Relaxed crystal structures

Ba2NiH5 (I4mm), relaxed in r2SCAN:
{"group": "I4mm", "cell": {"a": 5.613, "c": 7.78}, "sites": [["Ba", "4b", 0, 0.5, 0], ["Ni", "2a", 0, 0, 0.2343], ["H", "2a", 0, 0, 0.0203], ["H", "8c", 0.2051, 0.2051, 0.2573]]}

NiO(OH) (Pmn21), relaxed in r2SCAN:
{"group": "Pmn2_1", "cell": {"a": 2.878, "b": 4.221, "c": 4.777}, "sites": [["Ni", "2a", 0, 0.2619, 0], ["O", "2a", 0, 0.4941, 0.3532], ["O", "2a", 0, 0.0032, 0.6471], ["H", "2a", 0, 0.2017, 0.5191]]}

Sr2NiH5 (Pmn21), relaxed in r2SCAN:
{"group": "Pmn2_1", "cell": {"a": 7.483, "b": 5.261, "c": 5.251}, "sites": [["Sr", "4b", 0.2496, 0.7443, 0], ["Ni", "2a", 0, 0.2604, 0.0151], ["H", "2a", 0, 0.4814, 0.2343], ["H", "4b", 0.2164, 0.2314, -0.0118], ["H", "2a", 0, 0.4585, -0.2259], ["H", "2a", 0, 0.0205, 0.2125]]}

Ba2NiH5 (Pmn21), relaxed in r2SCAN:
{"group": "Pmn2_1", "cell": {"a": 7.926, "b": 5.572, "c": 5.562}, "sites": [["Ba", "4b", 0.2496, 0.7436, 0], ["Ni", "2a", 0, 0.2617, 0.0161], ["H", "2a", 0, 0.4743, 0.2263], ["H", "4b", 0.2052, 0.2359, -0.0088], ["H", "2a", 0, 0.4478, -0.2126], ["H", "2a", 0, 0.0343, 0.2026]]}

Ca2NiH5 (Pmn21), relaxed in r2SCAN:
{"group": "Pmn2_1", "cell": {"a": 7.041, "b": 4.964, "c": 4.955}, "sites": [["Ca", "4b", 0.2497, 0.745, 0], ["Ni", "2a", 0, 0.2594, 0.0135], ["H", "2a", 0, 0.4894, 0.2427], ["H", "4b", 0.2268, 0.2273, -0.015], ["H", "2a", 0, 0.4694, -0.2368], ["H", "2a", 0, 0.0087, 0.2202]]}

NiO(OH) (Fdd2), relaxed in r2SCAN:
{"group": "Fdd2", "cell": {"a": 8.409, "b": 9.586, "c": 5.752}, "sites": [["Ni", "8a", 0, 0, 0.0069], ["Ni", "8a", 0, 0, 0.5], ["O", "16b", 0.1212, 0.1786, 0.0016], ["O", "16b", 0.1238, 0.1769, 0.5048], ["H", "16b", 0.0191, 0.2416, 0.0024]]}

Sr2NiH5 (Pmn21), relaxed in HSE06:
{"group": "Pmn2_1", "cell": {"a": 7.493, "b": 5.257, "c": 5.244}, "sites": [["Sr", "4b", 0.2496, 0.7427, 0], ["Ni", "2a", 0, 0.2603, 0.0163], ["H", "2a", 0, 0.4842, 0.2372], ["H", "4b", 0.2207, 0.229, -0.0133], ["H", "2a", 0, 0.4651, -0.2313], ["H", "2a", 0, 0.0151, 0.2186]]}

NiH2F4 (Fdd2), relaxed in HSE06:
{"group": "Fdd2", "cell": {"a": 8.678, "b": 10.039, "c": 6.577}, "sites": [["Ni", "8a", 0, 0, 0], ["F", "16b", 0.1067, 0.1789, 0.0326], ["F", "16b", 0.1009, 0.1778, 0.4593], ["H", "16b", -0.0091, 0.2669, -0.0111]]}

BaNiO2 (Fdd2), relaxed in r2SCAN:
{"group": "Fdd2", "cell": {"a": 8.957, "b": 7.907, "c": 6.848}, "sites": [["Ba", "8a", 0, 0, 0.475], ["Ni", "8a", 0, 0, -0.0415], ["O", "16b", 0.2051, 0.0483, 0.0526]]}

NiO(OH) (Cmc21), relaxed in r2SCAN:
{"group": "Cmc2_1", "cell": {"a": 2.805, "b": 5.264, "c": 8.876}, "sites": [["Ni", "4a", 0, 0.017, 0], ["O", "4a", 0, 0.3334, 0.3875], ["O", "4a", 0, 0.3658, 0.1069], ["H", "4a", 0, 0.3589, 0.271]]}

NiO(OH) (Cmc21), relaxed in HSE06:
{"group": "Cmc2_1", "cell": {"a": 2.785, "b": 5.3, "c": 8.89}, "sites": [["Ni", "4a", 0, 0.0169, 0], ["O", "4a", 0, 0.3375, 0.388], ["O", "4a", 0, 0.3697, 0.1061], ["H", "4a", 0, 0.3624, 0.2732]]}

Ni(OH)2 (Pmn21), relaxed in r2SCAN:
{"group": "Pmn2_1", "cell": {"a": 3.108, "b": 5.247, "c": 4.525}, "sites": [["Ni", "2a", 0, 0.2348, 0.02], ["O", "2a", 0, 0.567, 0.3045], ["O", "2a", 0, -0.0886, 0.7707], ["H", "2a", 0, 0.4564, 0.4761], ["H", "2a", 0, -0.1987, 0.9422]]}

Ni(OH)2 (Pmn21), relaxed in HSE06:
{"group": "Pmn2_1", "cell": {"a": 3.118, "b": 5.264, "c": 4.569}, "sites": [["Ni", "2a", 0, 0.2331, 0], ["O", "2a", 0, 0.5685, 0.2875], ["O", "2a", 0, 0.9104, 0.7511], ["H", "2a", 0, 0.4575, 0.4558], ["H", "2a", 0, 0.799, 0.9183]]}

Ni(OH)2 (P-3m1), relaxed in HSE06:
{"group": "P-3m1", "cell": {"a": 3.138, "c": 4.679}, "sites": [["Ni", "1a", 0, 0, 0], ["O", "2d", "1/3", "2/3", 0.2153], ["H", "2d", "1/3", "2/3", 0.42]]}
